Relaxed structures from a DFT study of HF adsorbed on Si(110), with one H on each top Si atom

They can include metastable forms and reference structures, such as a clean host or a free molecule. Learned potentials proposed many of the starting structures, and made any amorphous part.

A slab (FH25Si60), relaxed in r2SCAN+rVV10 with the first 24 atoms held:
86
Lattice="11.531 0 0 0 10.8715 0 0 0 27" pbc="T T F"
H 0 0.874 5
H 3.844 0.874 5
H 7.687 0.874 5
H 1.922 3.203 5
H 5.766 3.203 5
H 9.609 3.203 5
H 0 6.309 5
H 3.844 6.309 5
H 7.687 6.309 5
H 1.922 8.639 5
H 5.766 8.639 5
H 9.609 8.639 5
Si 0 0 6.214
Si 3.844 0 6.214
Si 7.687 0 6.214
Si 1.922 4.077 6.214
Si 5.766 4.077 6.214
Si 9.609 4.077 6.214
Si 0 5.436 6.214
Si 3.844 5.436 6.214
Si 7.687 5.436 6.214
Si 1.922 9.513 6.214
Si 5.766 9.513 6.214
Si 9.609 9.513 6.214
Si 0 1.359 8.128
Si 3.844 1.36 8.127
Si 7.688 1.36 8.129
Si 1.921 2.718 8.129
Si 5.766 2.719 8.129
Si 9.61 2.719 8.129
Si 0 6.795 8.129
Si 3.843 6.795 8.129
Si 7.688 6.795 8.128
Si 1.922 8.154 8.13
Si 5.766 8.153 8.128
Si 9.609 8.154 8.128
Si -0.001 0 10.046
Si 7.688 0 10.048
Si 1.921 4.078 10.048
Si 5.765 4.08 10.047
Si 9.61 4.078 10.048
Si 0 5.439 10.05
Si 3.842 5.438 10.05
Si 7.688 5.436 10.047
Si 1.92 9.513 10.05
Si 5.766 9.512 10.048
Si 9.609 9.511 10.048
Si 3.843 10.87 10.043
Si 3.843 1.368 11.954
Si 7.688 1.359 11.967
Si 11.529 1.356 11.966
Si 1.916 2.72 11.967
Si 5.768 2.721 11.967
Si 9.61 2.719 11.968
Si 0.002 6.795 11.973
Si 3.841 6.796 11.971
Si 7.69 6.792 11.968
Si 5.766 8.149 11.965
Si 1.921 8.161 11.976
Si 9.61 8.154 11.969
Si 3.85 10.849 13.845
Si 11.522 0.003 13.887
Si 1.922 4.082 13.882
Si 5.765 4.086 13.879
Si 9.61 4.083 13.882
Si 0 5.426 13.883
Si 3.842 5.426 13.881
Si 7.689 5.426 13.88
Si 1.911 9.528 13.893
Si 5.775 9.515 13.876
Si 9.61 9.52 13.88
Si 7.69 10.865 13.879
H 3.898 0.886 15.048
H 7.683 0.866 15.093
H 11.508 0.888 15.088
H 1.923 3.203 15.092
H 5.764 3.209 15.09
H 9.608 3.208 15.093
H 0.002 6.3 15.096
H 3.842 6.299 15.094
H 7.686 6.303 15.091
H 5.757 8.649 15.094
H 9.607 8.646 15.093
H 1.932 8.655 15.104
H 2.737 0.756 16.272
F 2.078 0.623 16.914

A slab (FH25Si60), relaxed in r2SCAN+rVV10 with the first 24 atoms held:
86
Lattice="11.531 0 0 0 10.8715 0 0 0 27" pbc="T T F"
H 0 0.874 5
H 3.844 0.874 5
H 7.687 0.874 5
H 1.922 3.203 5
H 5.766 3.203 5
H 9.609 3.203 5
H 0 6.309 5
H 3.844 6.309 5
H 7.687 6.309 5
H 1.922 8.639 5
H 5.766 8.639 5
H 9.609 8.639 5
Si 0 0 6.214
Si 3.844 0 6.214
Si 7.687 0 6.214
Si 1.922 4.077 6.214
Si 5.766 4.077 6.214
Si 9.609 4.077 6.214
Si 0 5.436 6.214
Si 3.844 5.436 6.214
Si 7.687 5.436 6.214
Si 1.922 9.513 6.214
Si 5.766 9.513 6.214
Si 9.609 9.513 6.214
Si 0 1.359 8.129
Si 3.844 1.36 8.128
Si 7.687 1.359 8.129
Si 1.922 2.718 8.127
Si 5.766 2.718 8.127
Si 9.609 2.718 8.129
Si 0 6.796 8.128
Si 3.844 6.795 8.13
Si 7.687 6.796 8.128
Si 1.922 8.154 8.129
Si 5.765 8.154 8.129
Si 9.609 8.154 8.128
Si 3.844 -0.001 10.047
Si 1.922 4.079 10.044
Si 5.766 4.079 10.044
Si 9.609 4.078 10.047
Si 0 5.438 10.047
Si 7.688 5.438 10.047
Si 1.923 9.511 10.05
Si 9.609 9.513 10.047
Si 0 10.87 10.048
Si 7.687 10.87 10.048
Si 3.844 5.437 10.051
Si 5.765 9.511 10.05
Si -0.001 1.36 11.966
Si 3.844 1.369 11.96
Si 7.688 1.36 11.966
Si 1.918 2.723 11.963
Si 5.77 2.723 11.963
Si 9.609 2.72 11.968
Si 3.844 6.783 11.982
Si 7.689 6.796 11.968
Si 11.53 6.796 11.968
Si 1.925 8.15 11.97
Si 5.763 8.15 11.97
Si 9.609 8.156 11.967
Si 1.914 4.081 13.877
Si 5.774 4.081 13.877
Si 9.609 4.086 13.879
Si 3.844 5.413 13.898
Si 7.689 5.43 13.878
Si 11.529 5.43 13.878
Si 1.916 9.52 13.88
Si 5.771 9.52 13.88
Si 9.609 9.522 13.879
Si 3.844 10.854 13.857
Si 7.689 10.867 13.879
Si 11.529 10.867 13.879
H 0.002 0.868 15.092
H 3.844 0.851 15.084
H 7.686 0.868 15.093
H 1.883 3.191 15.075
H 5.804 3.191 15.076
H 9.609 3.212 15.091
H 0 6.304 15.09
H 3.844 6.29 15.107
H 7.687 6.303 15.09
H 9.609 8.649 15.092
H 1.929 8.654 15.097
H 5.758 8.654 15.097
H 3.84 2.229 16.27
F 3.839 2.894 16.916
